Relaxed surfaces of Sc4RuCu3 (Im-3m)

Miller indices refer to the conventional cell with roughly a = 6.4 Å. A slab's termination, or an adsorbate's site, needn't be the most stable one. Unless it was free, the lattice is the bulk crystal's, which may come from another functional.

A (110) slab (9 Cu, 3 Ru and 12 Sc atoms), relaxed in r2SCAN with the first 8 atoms held:
24
Lattice="5.5806 0 0 -1.8602 5.2615 0 0 0 26.2914" pbc="T T F"
Ru 0 0 12.007
Sc 2.79 0 12.007
Sc -0.93 2.631 12.007
Cu 1.86 2.631 12.007
Sc 0.93 1.315 14.285
Cu 3.72 1.315 14.285
Cu 0 3.946 14.285
Sc 2.79 3.946 14.285
Sc 2.79 0 7.373
Sc -0.93 2.631 7.373
Cu 0 0 7.68
Ru 1.86 2.631 7.674
Cu 3.765 1.284 9.64
Cu -0.045 3.978 9.64
Sc 0.946 1.338 9.735
Sc 2.774 3.923 9.735
Sc 2.79 0 16.542
Sc -0.93 2.631 16.542
Ru 1.86 2.631 16.647
Cu 0 0 16.681
Cu 3.742 1.3 18.637
Cu -0.021 3.961 18.637
Sc 0.947 1.34 18.827
Sc 2.773 3.922 18.827

A (211) slab (12 Cu, 4 Ru and 16 Sc atoms), relaxed in r2SCAN:
32
Lattice="5.5806 0 0 0 9.1131 0 0 0 25.4229" pbc="T T F"
Sc 3.041 2.05 7.517
Cu 0.164 2.344 7.886
Sc 0.935 9.015 8.678
Sc 1.048 4.684 8.804
Cu 3.853 4.252 8.92
Ru 3.699 0.183 8.964
Cu 1.894 2.379 9.917
Sc 4.439 6.852 9.879
Cu 1.69 6.924 10.217
Sc 4.709 2.243 10.26
Ru 0.044 4.629 11.293
Cu 5.539 8.934 11.333
Sc 2.713 0.068 11.423
Sc 2.797 4.574 11.414
Cu 3.728 6.93 12.49
Sc 0.976 2.281 12.716
Sc 0.884 6.838 12.707
Cu 3.713 2.373 12.933
Sc 4.644 0.017 14.009
Sc 4.728 4.625 14
Ru 1.816 0.072 14.13
Cu 1.902 4.377 14.09
Cu 0.17 2.368 15.206
Sc 2.732 6.799 15.163
Sc 3.002 2.296 15.544
Cu 5.546 6.936 15.506
Ru 3.742 4.74 16.459
Cu 3.588 8.808 16.503
Sc 0.812 0.128 16.619
Sc 0.926 4.459 16.745
Cu 1.696 6.901 17.537
Sc 4.4 6.607 17.906

A (321) slab (18 Cu, 6 Ru and 24 Sc atoms), relaxed in r2SCAN with the first 16 atoms held:
48
Lattice="5.5806 0 0 -1.8602 13.9205 0 0 0 24.3722" pbc="T T F"
Sc 0.93 3.48 10.894
Cu 3.72 3.48 10.894
Cu 0 10.44 10.894
Sc 2.79 10.44 10.894
Cu 1.86 0.994 11.756
Sc 4.651 0.994 11.756
Sc 0.93 7.955 11.756
Ru 3.72 7.955 11.756
Cu 1.86 5.469 12.617
Sc 4.651 5.469 12.617
Sc 0.93 12.429 12.617
Cu 3.72 12.429 12.617
Ru 0 2.983 13.478
Sc 2.79 2.983 13.478
Sc -0.93 9.943 13.478
Cu 1.86 9.943 13.478
Sc 1.134 6.336 7.488
Sc 2.812 13.53 7.579
Cu 0 13.209 7.692
Cu 3.875 6.275 7.771
Sc 4.733 3.839 8.205
Sc 1.063 10.895 8.354
Ru 1.854 4.162 8.497
Cu 3.856 11.128 8.474
Sc 2.616 1.573 9.062
Sc -1.015 8.455 9.174
Cu -0.154 1.48 9.284
Cu 1.779 8.361 9.275
Cu 0.007 5.988 9.938
Ru 1.887 12.949 9.947
Sc 2.819 5.942 10.118
Sc -0.908 12.943 10.088
Sc 0.894 0.474 14.258
Sc 2.691 7.462 14.298
Cu -0.117 7.464 14.405
Cu 3.682 0.507 14.503
Cu 3.857 5.009 15.079
Ru 0.069 11.978 15.087
Sc 1.073 4.95 15.319
Sc 2.87 11.882 15.253
Cu 1.788 2.21 15.886
Cu 3.631 9.285 15.88
Sc 4.578 2.576 16.007
Sc 0.809 9.553 16.168
Cu 5.475 0.158 16.606
Ru 1.507 7.168 16.553
Sc 4.578 6.866 16.894
Sc 0.746 13.625 16.852

A (431) slab (27 Cu, 9 Ru and 36 Sc atoms), relaxed in r2SCAN with the first 28 atoms held:
72
Lattice="5.5806 0 0 1.8602 18.9705 0 0 0 26.2739" pbc="T T F"
Cu 1.86 4.743 11.241
Sc 4.651 4.743 11.241
Sc 2.79 14.228 11.241
Cu 5.581 14.228 11.241
Sc 2.79 2.189 11.873
Ru 5.581 2.189 11.873
Cu 3.72 11.674 11.873
Sc 6.511 11.674 11.873
Cu 1.86 9.12 12.505
Sc 4.651 9.12 12.505
Sc 2.79 18.606 12.505
Cu 5.581 18.606 12.505
Sc 2.79 6.567 13.137
Cu 5.581 6.567 13.137
Ru 3.72 16.052 13.137
Sc 6.511 16.052 13.137
Sc 0.93 4.013 13.769
Cu 3.72 4.013 13.769
Cu 1.86 13.498 13.769
Sc 4.651 13.498 13.769
Cu 1.86 1.459 14.401
Sc 4.651 1.459 14.401
Sc 2.79 10.945 14.401
Ru 5.581 10.945 14.401
Sc 0.93 8.391 15.033
Cu 3.72 8.391 15.033
Cu 1.86 17.876 15.033
Sc 4.651 17.876 15.033
Sc 3.048 0.912 7.481
Cu 0.198 0.874 7.764
Sc 2.906 17.401 7.999
Sc 4.672 8.119 8.234
Cu 1.868 7.775 8.298
Ru 5.638 17.581 8.311
Sc 6.5 14.919 8.649
Sc 2.945 5.414 8.751
Cu 5.73 5.646 8.896
Cu 3.715 14.971 8.931
Sc 0.864 2.92 9.343
Sc 4.639 12.353 9.255
Cu 3.666 2.789 9.432
Ru 1.781 12.541 9.554
Cu 1.902 0.405 9.887
Sc 2.59 9.951 9.86
Sc 4.703 0.3 10.06
Cu 5.406 9.87 10.076
Ru 3.742 7.318 10.532
Cu 1.91 16.691 10.537
Sc 4.666 16.779 10.638
Sc 0.951 7.316 10.666
Sc 2.712 15.333 15.62
Ru 1.844 5.839 15.747
Sc 4.635 5.815 15.665
Cu 5.494 15.326 15.73
Sc 2.749 3.25 16.228
Cu 3.869 12.792 16.19
Cu 5.532 3.26 16.439
Sc 6.663 12.762 16.4
Cu 1.884 10.059 16.748
Ru 3.777 0.781 16.828
Sc 4.669 10.276 16.866
Sc 0.994 0.667 16.975
Cu 5.604 7.67 17.354
Cu 3.642 17.005 17.367
Sc 2.819 7.569 17.532
Sc 6.398 17.234 17.675
Ru 1.524 14.835 17.862
Cu 3.608 4.88 18.015
Sc 0.808 5.139 18.17
Sc 4.597 14.502 18.153
Cu 1.739 2.706 18.538
Sc 4.456 2.269 18.734

A (431) slab (27 Cu, 9 Ru and 36 Sc atoms), relaxed in r2SCAN with the first 32 atoms held:
72
Lattice="5.5806 0 0 1.8602 18.9705 0 0 0 25.642" pbc="T T F"
Sc 2.79 6.567 10.609
Cu 5.581 6.567 10.609
Ru 3.72 16.052 10.609
Sc 6.511 16.052 10.609
Sc 0.93 4.013 11.241
Cu 3.72 4.013 11.241
Cu 1.86 13.498 11.241
Sc 4.651 13.498 11.241
Cu 1.86 1.459 11.873
Sc 4.651 1.459 11.873
Sc 2.79 10.945 11.873
Ru 5.581 10.945 11.873
Sc 0.93 8.391 12.505
Cu 3.72 8.391 12.505
Cu 1.86 17.876 12.505
Sc 4.651 17.876 12.505
Ru 1.86 5.837 13.137
Sc 4.651 5.837 13.137
Sc 2.79 15.322 13.137
Cu 5.581 15.322 13.137
Sc 2.79 3.283 13.769
Cu 5.581 3.283 13.769
Cu 3.72 12.769 13.769
Sc 6.511 12.769 13.769
Sc 0.93 0.73 14.401
Ru 3.72 0.73 14.401
Cu 1.86 10.215 14.401
Sc 4.651 10.215 14.401
Sc 2.79 7.661 15.033
Cu 5.581 7.661 15.033
Cu 3.72 17.146 15.033
Sc 6.511 17.146 15.033
Sc 4.844 0.666 7.548
Sc 3.006 9.695 7.487
Cu 1.972 0.234 7.741
Cu 5.734 9.679 7.76
Sc 0.975 7.236 8.004
Sc 4.723 16.77 8.134
Ru 3.733 7.382 8.311
Cu 1.935 16.974 8.292
Sc 4.616 4.722 8.621
Sc 2.819 14.261 8.753
Cu 1.81 4.81 8.907
Cu 5.609 14.291 8.906
Sc 2.73 2.244 9.315
Ru 5.503 2.196 9.428
Cu 3.659 11.62 9.411
Sc 6.455 11.675 9.36
Cu 5.627 18.637 9.833
Cu 1.858 9.148 9.893
Sc 2.815 18.644 10.045
Sc 4.665 9.095 10.061
Sc 0.846 5.122 15.617
Sc 4.641 14.572 15.614
Cu 3.629 5.104 15.703
Ru 1.844 14.569 15.731
Cu 2.006 2.568 16.181
Cu 5.731 12.029 16.212
Sc 4.795 2.562 16.405
Sc 2.963 11.96 16.388
Ru 3.752 9.419 16.686
Cu 1.887 18.874 16.73
Sc 2.819 0.048 16.869
Sc 0.951 9.531 17.008
Cu 1.717 6.855 17.362
Cu 5.501 16.299 17.36
Sc 2.71 16.398 17.517
Sc 4.492 7.03 17.63
Ru 5.197 4.641 17.857
Sc 6.497 13.783 18.049
Cu 3.736 14.045 17.986
Sc 2.701 4.321 18.13

A (211) slab (12 Cu, 4 Ru and 16 Sc atoms), relaxed in r2SCAN with the first 16 atoms held:
32
Lattice="5.5806 0 0 0 9.1131 0 0 0 24.1076" pbc="T T F"
Sc 0.93 2.278 10.081
Cu 3.72 2.278 10.081
Sc 0.93 6.835 10.081
Cu 3.72 6.835 10.081
Ru 1.86 0 11.396
Sc 4.651 0 11.396
Cu 1.86 4.557 11.396
Sc 4.651 4.557 11.396
Cu 0 2.278 12.711
Sc 2.79 2.278 12.711
Cu 0 6.835 12.711
Sc 2.79 6.835 12.711
Sc 0.93 0 14.027
Cu 3.72 0 14.027
Sc 0.93 4.557 14.027
Ru 3.72 4.557 14.027
Sc 4.779 2.477 7.476
Sc 4.779 6.636 7.476
Cu 1.935 2.252 7.706
Cu 1.935 6.861 7.706
Sc 2.734 4.557 8.729
Cu 0.025 0 8.771
Sc 2.818 0 8.788
Ru 5.5 4.557 8.858
Cu 1.937 2.308 15.29
Cu 1.937 6.805 15.29
Sc 4.724 2.279 15.382
Sc 4.724 6.834 15.382
Ru 5.283 0 16.306
Cu 0.059 4.557 16.452
Sc 2.814 4.557 16.525
Sc 2.816 0 16.622
